Relaxed structures: P63/mmc MnBi(10-10) on Pnma Ca2Si(011)

3 cells of MnBi(10-10) on 1 of Ca2Si(011), with [1-21-3] along [100]; the film is strained by +3.0% and −2.4% in the plane and −0.3% along its normal. The learned potential PET-MAD placed the film on the substrate, for up to three pairs of terminations. DFT then relaxed up to 6 Å on each side of the interface, with the rest of the substrate held and the rest of the film rigid, and the same atoms of each slab alone.

The interface (24 Bi, 48 Ca, 24 Mn and 24 Si atoms), relaxed in r2SCAN+rVV10:
120
Lattice="7.5898 0 0 0 10.2027 0 0 0 53.76" pbc="T T F"
Ca 3.218 3.831 7.321
Ca 0.566 8.937 7.329
Ca 6.279 1.594 8.019
Ca 5.104 6.696 8.019
Si 1.706 1.427 8.27
Si 2.087 6.526 8.267
Ca 0.838 4.049 9.442
Si 5.488 4.102 9.397
Ca 2.957 9.148 9.438
Si 5.892 9.206 9.399
Ca 3.777 2.068 10.664
Ca 0.018 7.175 10.668
Ca 0.188 0.818 11.141
Ca 3.606 5.918 11.14
Ca 6.418 3.941 12.272
Ca 4.967 9.042 12.272
Si 1.874 3.711 12.394
Si 1.921 8.812 12.394
Si 5.669 1.395 13.632
Si 5.716 6.496 13.632
Ca 2.623 1.166 13.755
Ca 1.172 6.267 13.755
Ca 3.94 4.253 14.831
Ca 7.444 9.355 14.831
Ca 0.145 3.12 15.437
Ca 3.65 8.221 15.437
Ca 4.967 1.106 16.513
Ca 6.418 6.207 16.513
Si 1.921 0.877 16.636
Si 1.874 5.978 16.636
Si 5.669 3.662 17.873
Si 5.716 8.763 17.873
Ca 2.623 3.432 17.996
Ca 1.172 8.534 17.996
Ca 7.444 1.419 19.072
Ca 3.94 6.52 19.072
Ca 3.65 0.285 19.678
Ca 0.145 5.386 19.678
Ca 4.967 3.373 20.754
Ca 6.418 8.474 20.754
Si 1.921 3.143 20.877
Si 1.874 8.245 20.877
Si 5.716 0.827 22.115
Si 5.669 5.928 22.115
Ca 1.172 0.598 22.237
Ca 2.623 5.699 22.237
Ca 7.444 3.685 23.313
Ca 3.94 8.787 23.313
Ca 3.65 2.552 23.919
Ca 0.145 7.653 23.919
Ca 6.418 0.538 24.995
Ca 4.967 5.639 24.995
Si 1.874 0.309 25.118
Si 1.921 5.41 25.118
Ca 1.165 2.859 26.444
Si 5.716 3.094 26.356
Si 5.669 8.195 26.356
Ca 2.669 7.986 26.453
Ca 7.471 6.068 27.501
Ca 3.926 0.793 27.658
Ca 3.68 4.768 27.926
Ca 0.093 9.855 28.097
Si 2.093 2.632 29.217
Si 1.825 7.799 29.25
Ca 6.677 2.865 29.356
Ca 4.737 7.839 29.628
Si 5.497 0.382 30.375
Ca 1.374 5.093 30.517
Si 6.059 5.473 31.02
Ca 2.33 0.296 31.086
Ca 4.293 3.187 31.631
Ca 0.07 7.939 31.695
Bi 7.572 2.232 32.674
Bi 4.95 9.377 32.827
Bi 2.469 5.839 33.187
Mn 5.173 6.463 33.161
Mn 7.402 4.854 33.694
Mn 2.391 8.435 34.132
Mn 4.994 1.595 34.25
Mn 2.388 3.232 34.204
Mn 7.589 10.078 34.16
Bi 4.988 4.209 35.217
Bi 7.41 7.444 35.193
Bi 2.48 0.733 35.377
Bi 1.089 4.174 36.513
Bi 3.782 7.553 36.476
Bi 6.302 0.738 36.613
Mn 6.238 3.306 37.747
Mn 3.71 5.001 37.699
Mn 1.221 6.736 37.688
Mn 6.251 8.372 37.726
Mn 1.226 1.632 37.787
Mn 3.738 10.079 37.789
Bi 3.734 2.451 38.989
Bi 6.263 5.852 38.989
Bi 1.204 9.253 38.989
Bi 7.529 2.451 40.22
Bi 2.469 5.852 40.22
Bi 4.999 9.253 40.22
Mn 4.999 1.601 41.451
Mn 2.469 3.301 41.451
Mn 7.529 5.002 41.451
Mn 4.999 6.702 41.451
Mn 2.469 8.402 41.451
Mn 7.529 10.103 41.451
Bi 2.469 0.751 42.682
Bi 4.999 4.151 42.682
Bi 7.529 7.552 42.682
Bi 6.263 0.751 43.914
Bi 1.204 4.151 43.914
Bi 3.734 7.552 43.914
Mn 1.204 1.601 45.145
Mn 6.263 3.301 45.145
Mn 3.734 5.002 45.145
Mn 1.204 6.702 45.145
Mn 6.263 8.402 45.145
Mn 3.734 10.103 45.145
Bi 3.734 2.451 46.376
Bi 6.263 5.852 46.376
Bi 1.204 9.253 46.376

The strained slab of P63/mmc MnBi(10-10) alone (24 Bi and 24 Mn atoms), relaxed in r2SCAN+rVV10:
48
Lattice="7.5898 0 0 0 10.2027 0 0 0 26.88" pbc="T T F"
Bi 7.565 2.437 6.626
Bi 2.505 5.838 6.626
Bi 5.035 9.238 6.626
Mn 5.097 1.536 7.928
Mn 2.443 3.337 7.928
Mn 0.037 4.936 7.928
Mn 4.973 6.738 7.928
Mn 2.567 8.337 7.928
Mn 7.503 10.139 7.928
Bi 2.505 0.736 9.047
Bi 5.035 4.137 9.047
Bi 7.565 7.538 9.047
Bi 6.3 0.736 10.415
Bi 1.241 4.137 10.415
Bi 3.771 7.538 10.415
Mn 1.248 1.576 11.576
Mn 6.293 3.297 11.576
Mn 3.778 4.977 11.576
Mn 1.234 6.698 11.576
Mn 6.308 8.378 11.576
Mn 3.763 10.099 11.576
Bi 3.771 2.437 12.824
Bi 6.301 5.838 12.824
Bi 1.241 9.239 12.824
Bi 7.566 2.437 14.056
Bi 2.506 5.838 14.056
Bi 5.036 9.239 14.056
Mn 5.036 1.587 15.287
Mn 2.506 3.287 15.287
Mn 7.566 4.987 15.287
Mn 5.036 6.688 15.287
Mn 2.506 8.388 15.287
Mn 7.566 10.089 15.287
Bi 2.506 0.736 16.518
Bi 5.036 4.137 16.518
Bi 7.566 7.538 16.518
Bi 6.301 0.736 17.75
Bi 1.241 4.137 17.75
Bi 3.771 7.538 17.75
Mn 1.241 1.587 18.981
Mn 6.301 3.287 18.981
Mn 3.771 4.987 18.981
Mn 1.241 6.688 18.981
Mn 6.301 8.388 18.981
Mn 3.771 10.089 18.981
Bi 3.771 2.437 20.212
Bi 6.301 5.838 20.212
Bi 1.241 9.239 20.212
